Relaxed crystal structures

Mg3HgTe4 (R3m), relaxed in r2SCAN+rVV10:
{"group": "R3m", "cell": {"a": 4.58, "c": 44.713}, "sites": [["Hg", "3a", 0, 0, 0], ["Mg", "3a", 0, 0, 0.2487], ["Mg", "3a", 0, 0, 0.4994], ["Mg", "3a", 0, 0, 0.7496], ["Te", "3a", 0, 0, 0.0633], ["Te", "3a", 0, 0, 0.3111], ["Te", "3a", 0, 0, 0.5619], ["Te", "3a", 0, 0, 0.8122]]}

Rb2MgTe2 (Ibam), relaxed in r2SCAN+rVV10:
{"group": "Ibam", "cell": {"a": 7.711, "b": 14.673, "c": 7.123}, "sites": [["Rb", "8j", 0.1701, 0.355, 0], ["Mg", "4a", 0, 0, 0.25], ["Te", "8j", 0.196, 0.1062, 0]]}

MgHg4Te5 (R3m), relaxed in r2SCAN+rVV10:
{"group": "R3m", "cell": {"a": 4.61, "c": 56.238}, "sites": [["Mg", "3a", 0, 0, 0], ["Hg", "3a", 0, 0, 0.2006], ["Hg", "3a", 0, 0, 0.3999], ["Hg", "3a", 0, 0, 0.6012], ["Hg", "3a", 0, 0, 0.8002], ["Te", "3a", 0, 0, 0.0497], ["Te", "3a", 0, 0, 0.2509], ["Te", "3a", 0, 0, 0.4501], ["Te", "3a", 0, 0, 0.6518], ["Te", "3a", 0, 0, 0.8505]]}
